Relaxed surfaces of Mo2AlSi3 (P3112)

Miller indices refer to the conventional cell with roughly a = 4.7 Å, c = 13.1 Å. A slab's termination, or an adsorbate's site, needn't be the most stable one. Unless it was free, the lattice is the bulk crystal's, which may come from another functional.

A (11-21) slab (30 Al, 60 Mo and 90 Si atoms), relaxed in r2SCAN:
180
Lattice="8.0883 0 0 0 26.5379 0 0 0 26.0723" pbc="T T F"
Al 5.454 9.016 7.263
Si 2.53 8.933 7.412
Mo 0.009 9.053 7.438
Al 3.361 0.413 7.602
Al 7.529 13.573 7.664
Si 0.63 0.238 7.764
Mo 6.047 0.244 7.818
Si 4.778 13.465 7.771
Mo 2.104 13.441 7.865
Si 0.629 11.386 8.079
Si 7.345 24.663 8.143
Si 4.559 24.836 8.123
Si 3.414 11.377 8.184
Mo 1.973 24.715 8.24
Mo 6.1 11.378 8.261
Si 2.423 2.563 8.446
Si 5.431 2.605 8.446
Si 6.569 15.758 8.442
Si 1.484 15.83 8.45
Mo 8.009 2.574 8.554
Mo 4.059 15.773 8.557
Si 4.643 7.033 8.819
Si 7.457 7.074 8.823
Si 0.695 20.292 8.802
Mo 1.968 7.081 8.941
Si 3.562 20.25 8.906
Al 3.351 4.889 9.007
Al 7.499 18.111 8.991
Mo 6.132 20.272 8.96
Si 0.611 4.954 9.109
Si 4.791 18.143 9.055
Mo 6.092 4.914 9.234
Mo 2.145 18.157 9.214
Al 5.352 22.685 9.331
Si 2.62 22.642 9.531
Mo 0.015 22.664 9.522
Mo 4.061 9.404 9.593
Si 6.773 9.372 9.628
Al 1.302 9.456 9.64
Si 4.669 0.643 9.934
Mo 1.983 0.622 10.024
Si 0.723 13.885 9.968
Al 7.389 0.635 10.056
Al 3.443 13.877 10.097
Mo 6.112 13.863 10.056
Si 3.338 25.019 10.335
Si 7.487 11.727 10.357
Si 0.609 25.036 10.408
Mo 5.996 25.023 10.378
Si 4.739 11.744 10.465
Mo 2.046 11.757 10.468
Si 1.237 3.001 10.714
Mo 3.993 2.999 10.69
Mo 0.039 16.241 10.692
Si 5.374 16.242 10.721
Si 6.728 2.976 10.766
Si 2.767 16.219 10.773
Mo 2.051 20.703 11.045
Si 4.786 20.742 11.044
Si 0.623 7.463 11.085
Si 3.346 7.459 11.134
Mo 6.019 7.467 11.107
Si 7.475 20.702 11.105
Al 7.422 5.31 11.437
Si 0.728 18.566 11.443
Al 3.485 18.565 11.399
Mo 2.008 5.304 11.495
Si 4.679 5.323 11.462
Mo 6.142 18.55 11.472
Al 1.31 23.061 11.826
Mo 4.04 23.077 11.815
Si 6.758 23.062 11.791
Si 2.723 9.809 11.944
Al 5.364 9.809 11.951
Mo 8.084 9.816 11.955
Si 0.642 1.037 12.284
Mo 6.036 1.038 12.296
Al 3.373 1.054 12.311
Mo 2.072 14.304 12.337
Si 4.771 14.3 12.314
Al 7.497 14.311 12.338
Si 7.387 25.416 12.625
Si 0.686 12.164 12.741
Si 3.422 12.154 12.692
Mo 6.095 12.159 12.732
Mo 1.984 25.429 12.668
Si 4.657 25.44 12.688
Si 2.678 3.376 13.036
Si 5.298 3.376 13.036
Mo 8.067 3.376 13.036
Si 1.335 16.645 13.036
Mo 4.108 16.645 13.036
Si 6.813 16.645 13.036
Si 0.686 21.125 13.331
Mo 6.095 21.13 13.34
Si 4.657 7.849 13.384
Mo 1.984 7.86 13.404
Si 7.387 7.873 13.447
Si 3.422 21.135 13.38
Mo 2.072 18.985 13.735
Al 7.497 18.978 13.735
Si 0.642 5.714 13.788
Al 3.373 5.697 13.761
Mo 6.036 5.713 13.777
Si 4.771 18.989 13.758
Si 2.723 23.48 14.128
Al 5.364 23.48 14.121
Mo 8.084 23.473 14.117
Al 1.31 10.228 14.246
Mo 4.04 10.213 14.258
Si 6.758 10.227 14.281
Mo 2.008 1.447 14.577
Si 4.679 1.428 14.61
Al 7.422 1.441 14.635
Si 0.728 14.723 14.629
Mo 6.142 14.74 14.6
Al 3.485 14.724 14.673
Si 3.346 25.83 14.938
Si 4.786 12.547 15.029
Mo 2.051 12.586 15.027
Si 7.475 12.587 14.967
Si 0.623 25.827 14.987
Mo 6.019 25.822 14.965
Si 6.728 3.775 15.306
Si 2.767 17.07 15.299
Si 1.237 3.75 15.358
Mo 3.993 3.752 15.382
Mo 0.039 17.048 15.38
Si 5.374 17.048 15.351
Mo 2.046 21.532 15.604
Si 4.739 21.545 15.607
Si 0.609 8.253 15.665
Si 3.338 8.27 15.737
Mo 5.996 8.266 15.694
Si 7.487 21.562 15.715
Mo 1.983 6.129 16.048
Al 7.389 6.117 16.017
Al 3.443 19.412 15.976
Mo 6.112 19.426 16.016
Si 4.669 6.109 16.139
Si 0.723 19.404 16.105
Al 1.302 23.833 16.432
Si 6.773 23.917 16.444
Si 2.62 10.647 16.541
Mo 4.061 23.885 16.479
Mo 0.015 10.625 16.55
Al 5.352 10.605 16.741
Mo 6.092 1.837 16.839
Mo 2.145 15.132 16.858
Si 0.611 1.797 16.963
Si 4.791 15.146 17.017
Al 3.351 1.862 17.065
Mo 6.132 13.017 17.112
Al 7.499 15.178 17.081
Mo 1.968 26.208 17.131
Si 3.562 13.039 17.166
Si 7.457 26.215 17.249
Si 0.695 12.997 17.271
Si 4.643 26.257 17.253
Mo 8.009 4.177 17.518
Mo 4.059 17.516 17.515
Si 5.431 4.146 17.626
Si 2.423 4.188 17.627
Si 1.484 17.459 17.622
Si 6.569 17.532 17.63
Mo 1.973 8.574 17.832
Mo 6.1 21.911 17.811
Si 4.559 8.453 17.95
Si 7.345 8.626 17.929
Si 3.414 21.913 17.889
Si 0.629 21.903 17.993
Mo 2.104 19.848 18.207
Si 0.63 6.513 18.309
Mo 6.047 6.507 18.254
Si 4.778 19.824 18.302
Al 7.529 19.716 18.408
Al 3.361 6.338 18.47
Mo 0.009 24.236 18.634
Si 2.53 24.356 18.66
Al 5.454 24.273 18.809

A (2-1-13) slab (30 Al, 60 Mo and 90 Si atoms), relaxed in r2SCAN:
180
Lattice="8.0883 0 0 0 29.6431 0 0 0 24.9453" pbc="T T F"
Al 1.455 7.58 7.28
Si 0.44 5.144 7.412
Si 6.664 7.44 7.383
Si 3.26 10.028 7.436
Mo 5.975 5.088 7.501
Si 3.428 5.258 7.518
Mo 4.101 7.679 7.528
Si 0.533 10.053 7.505
Mo 5.989 9.904 7.557
Al 7.327 12.104 8.139
Al 7.307 16.957 8.13
Al 3.344 2.178 8.221
Si 4.683 11.871 8.347
Si 2.667 14.427 8.281
Si 5.662 14.536 8.316
Al 3.341 26.9 8.283
Si 0.568 27.025 8.339
Si 6.863 29.419 8.312
Mo 1.983 11.977 8.406
Mo 2.012 16.918 8.412
Si 4.621 16.955 8.38
Si 1.683 29.354 8.379
Si 0.605 2.09 8.515
Mo 6.08 2.169 8.535
Mo 0.119 14.539 8.464
Mo 6.042 27.131 8.456
Mo 4.262 29.393 8.509
Al 1.53 21.362 9.148
Si 0.596 18.83 9.232
Si 3.36 18.966 9.225
Si 6.669 21.297 9.286
Si 4.641 4.048 9.412
Mo 1.979 4.088 9.361
Si 7.372 8.989 9.432
Mo 6.005 18.873 9.351
Mo 4.127 21.436 9.421
Si 0.571 23.825 9.435
Si 3.381 23.854 9.426
Si 7.413 4.092 9.455
Al 5.339 6.503 9.501
Mo 0.004 6.575 9.482
Si 2.699 6.556 9.488
Mo 1.973 8.971 9.49
Mo 6.054 23.767 9.453
Si 4.662 8.962 9.575
Mo 4.127 13.386 10.314
Al 3.363 15.863 10.328
Mo 2.029 25.799 10.329
Si 4.744 25.802 10.279
Al 7.41 25.807 10.322
Si 0.62 10.976 10.363
Si 1.333 13.419 10.414
Si 6.826 13.401 10.354
Si 0.647 15.902 10.42
Mo 6.073 15.906 10.399
Si 2.833 28.277 10.428
Mo 2.049 1.09 10.499
Si 4.712 1.09 10.536
Al 7.435 1.086 10.479
Al 3.351 10.924 10.469
Mo 6.053 10.932 10.458
Mo 0.118 28.292 10.467
Si 5.415 28.279 10.505
Mo 1.993 17.844 11.335
Si 4.645 17.856 11.284
Mo 0.041 20.289 11.293
Si 2.754 20.291 11.317
Si 7.421 22.746 11.337
Si 7.402 17.837 11.363
Al 5.375 20.281 11.389
Mo 2.019 22.741 11.383
Si 0.653 3 11.492
Si 3.369 2.994 11.546
Mo 6.068 3.005 11.499
Al 1.322 5.439 11.515
Mo 4.024 5.448 11.531
Si 6.771 5.454 11.529
Si 3.37 7.923 11.532
Si 4.709 22.73 11.455
Si 0.639 7.893 11.585
Mo 6.045 7.905 11.551
Mo 2.034 14.792 12.421
Si 4.703 14.786 12.417
Al 7.429 14.798 12.424
Si 0.678 24.679 12.369
Al 3.402 24.676 12.41
Mo 6.111 24.669 12.425
Mo 2.034 9.86 12.524
Si 4.703 9.866 12.528
Al 7.429 9.855 12.522
Mo 0.024 12.326 12.473
Si 2.756 12.326 12.473
Si 5.377 12.326 12.473
Si 1.392 27.148 12.473
Mo 4.116 27.148 12.473
Si 6.875 27.148 12.473
Al 3.402 29.62 12.535
Mo 6.111 29.627 12.52
Si 0.678 29.616 12.576
Si 3.37 16.73 13.413
Mo 6.045 16.747 13.394
Si 0.639 16.76 13.36
Al 1.322 19.214 13.43
Mo 4.024 19.204 13.414
Si 6.771 19.199 13.416
Mo 6.068 21.648 13.446
Si 3.369 21.658 13.399
Si 4.709 1.922 13.491
Si 0.653 21.652 13.453
Mo 2.019 1.911 13.562
Si 7.421 1.906 13.608
Si 2.754 4.362 13.629
Al 5.375 4.372 13.556
Mo 1.993 6.809 13.61
Si 7.402 6.816 13.582
Mo 0.041 4.364 13.652
Si 4.645 6.797 13.661
Mo 2.049 23.563 14.447
Si 4.712 23.563 14.409
Si 5.415 26.017 14.441
Mo 6.073 8.746 14.546
Si 0.647 8.75 14.526
Si 1.333 11.233 14.531
Al 3.351 13.729 14.476
Mo 6.053 13.721 14.487
Al 7.435 23.566 14.466
Mo 0.118 26.004 14.478
Si 2.833 26.018 14.517
Al 3.363 8.789 14.617
Mo 4.127 11.266 14.631
Si 6.826 11.251 14.591
Si 0.62 13.677 14.582
Mo 2.029 28.496 14.616
Al 7.41 28.489 14.623
Si 4.744 28.493 14.666
Si 4.662 15.69 15.37
Al 5.339 18.15 15.444
Si 0.571 0.828 15.51
Si 3.381 0.799 15.519
Mo 6.054 0.885 15.492
Mo 4.127 3.217 15.525
Mo 1.973 15.681 15.455
Si 7.372 15.663 15.514
Mo 0.004 18.078 15.463
Si 2.699 18.096 15.458
Si 4.641 20.604 15.533
Si 7.413 20.56 15.49
Mo 6.005 5.78 15.594
Mo 1.979 20.565 15.585
Si 6.669 3.355 15.659
Si 3.36 5.687 15.72
Si 0.596 5.823 15.713
Al 1.53 3.29 15.797
Mo 6.08 22.483 16.41
Si 0.605 22.563 16.431
Mo 4.262 24.902 16.436
Mo 2.012 7.734 16.533
Mo 0.119 10.114 16.481
Mo 1.983 12.675 16.539
Mo 6.042 27.165 16.49
Si 4.621 7.698 16.565
Si 5.662 10.117 16.63
Si 4.683 12.782 16.599
Si 1.683 24.942 16.566
Si 6.863 24.876 16.633
Si 0.568 27.271 16.606
Si 2.667 10.226 16.664
Al 3.344 22.475 16.724
Al 3.341 27.396 16.662
Al 7.307 7.696 16.815
Al 7.327 12.548 16.806
Si 0.533 14.6 17.44
Mo 5.989 14.748 17.388
Mo 4.101 16.973 17.418
Si 3.428 19.395 17.428
Mo 5.975 19.565 17.444
Si 3.26 14.624 17.509
Si 0.44 19.509 17.533
Si 6.664 17.212 17.562
Al 1.455 17.072 17.665
